Relaxed surfaces of S2CNSc4 (P2/m)

Miller indices refer to the conventional cell with roughly a = 5.9 Å, b = 3.4 Å, c = 6.1 Å, beta = 108.7°. A slab's termination, or an adsorbate's site, needn't be the most stable one. Unless it was free, the lattice is the bulk crystal's, which may come from another functional.

A (10-1) slab with NSSc2 beyond the crystal's formula (C2N3S5Sc10), relaxed in r2SCAN+rVV10:
20
Lattice="3.4062 0 0 0 7.0294 0 0 0 24.9756" pbc="T T F"
S 1.703 5.417 7.328
Sc 0 3.392 7.635
N 1.703 1.938 7.737
Sc 0 0.35 7.822
C 0 0.213 10.02
Sc 1.703 1.769 9.972
S 0 3.763 10.051
Sc 1.703 5.709 10.153
Sc 0 0.107 12.343
S 1.703 2.1 12.488
N 1.703 5.614 12.488
Sc 0 4.092 12.633
Sc 1.703 5.519 14.823
S 0 0.436 14.925
Sc 1.703 2.43 15.003
C 0 3.986 14.955
N 1.703 2.261 17.239
Sc 0 3.849 17.154
Sc 0 0.807 17.341
S 1.703 5.811 17.648

A (10-1) slab with N2Sc4 beyond the crystal's formula (C4N6S8Sc20), relaxed in r2SCAN+rVV10:
38
Lattice="6.8124 0 0 0 7.0294 0 0 0 24.9756" pbc="T T F"
S 1.715 5.413 7.407
S 5.098 5.413 7.407
Sc 0 3.393 7.678
N 1.699 1.951 7.789
N 5.113 1.951 7.789
Sc 3.406 3.392 7.767
Sc 0 0.356 7.865
Sc 3.406 0.361 7.87
C 3.406 0.2 10.042
Sc 1.706 1.784 9.994
Sc 5.106 1.784 9.994
C 0 0.208 10.072
S 0 3.764 10.076
Sc 1.704 5.694 10.174
Sc 5.108 5.694 10.174
Sc 3.406 0.097 12.337
Sc 0 0.108 12.375
S 1.703 2.1 12.488
S 5.109 2.1 12.488
N 1.703 5.614 12.488
N 5.109 5.614 12.488
Sc 0 4.102 12.638
Sc 3.406 4.091 12.6
Sc 1.702 5.535 14.802
Sc 5.111 5.535 14.802
S 3.406 0.435 14.899
C 0 3.999 14.934
C 3.406 3.991 14.903
Sc 1.7 2.416 14.981
Sc 5.113 2.416 14.981
Sc 0 3.838 17.106
Sc 3.406 3.843 17.11
Sc 0 0.807 17.208
N 1.707 2.248 17.187
N 5.106 2.248 17.187
Sc 3.406 0.806 17.297
S 1.692 5.815 17.569
S 5.121 5.815 17.569

A (10-1) slab with C2N4Sc12 beyond the crystal's formula (C4N6S4Sc20), relaxed in r2SCAN+rVV10:
34
Lattice="3.4062 0 0 0 14.0587 0 0 0 24.9756" pbc="T T F"
Sc 0 3.191 7.601
N 1.703 1.806 7.714
Sc 0 0.216 7.893
Sc 0 7.501 7.921
N 1.703 9.074 7.862
Sc 0 10.493 7.901
Sc 1.703 1.741 9.966
S 0 3.779 9.976
C 0 0.136 10.07
C 0 7.307 10.094
Sc 1.703 8.879 10.051
Sc 1.703 5.76 10.207
Sc 1.703 12.664 10.193
Sc 0 0.095 12.35
Sc 0 7.168 12.403
S 1.703 2.051 12.47
N 1.703 5.614 12.488
S 1.703 9.178 12.506
N 1.703 12.644 12.488
Sc 0 4.06 12.573
Sc 0 11.133 12.626
Sc 1.703 5.469 14.769
Sc 1.703 12.623 14.782
Sc 1.703 2.35 14.925
C 0 3.922 14.881
C 0 11.092 14.905
S 0 7.449 15
Sc 1.703 9.488 15.01
Sc 0 0.736 17.075
N 1.703 2.154 17.113
Sc 0 3.727 17.054
Sc 0 11.012 17.082
N 1.703 9.423 17.262
Sc 0 8.038 17.375

A (10-1) slab with CN2SSc6 beyond the crystal's formula (C3N4S5Sc14), relaxed in r2SCAN+rVV10:
26
Lattice="3.4062 0 0 0 7.0294 0 0 0 29.862" pbc="T T F"
S 1.703 5.392 7.508
Sc 0 0.356 7.91
N 1.703 1.95 7.869
Sc 0 3.4 7.855
Sc 1.703 1.771 10.031
C 0 0.182 10.091
Sc 1.703 5.657 10.218
Sc 0 0.103 12.374
S 1.703 2.129 12.489
N 1.703 5.592 12.481
Sc 0 4.074 12.646
Sc 1.703 5.523 14.805
S 0 0.456 14.931
C 0 3.971 14.931
Sc 1.703 2.419 15.057
Sc 0 3.868 17.216
N 1.703 2.35 17.381
S 1.703 5.813 17.373
Sc 0 0.81 17.488
Sc 1.703 2.285 19.644
C 0 0.731 19.771
Sc 1.703 6.171 19.831
Sc 0 0.557 21.952
Sc 0 4.542 22.007
N 1.703 5.992 21.993
S 1.703 2.55 22.354
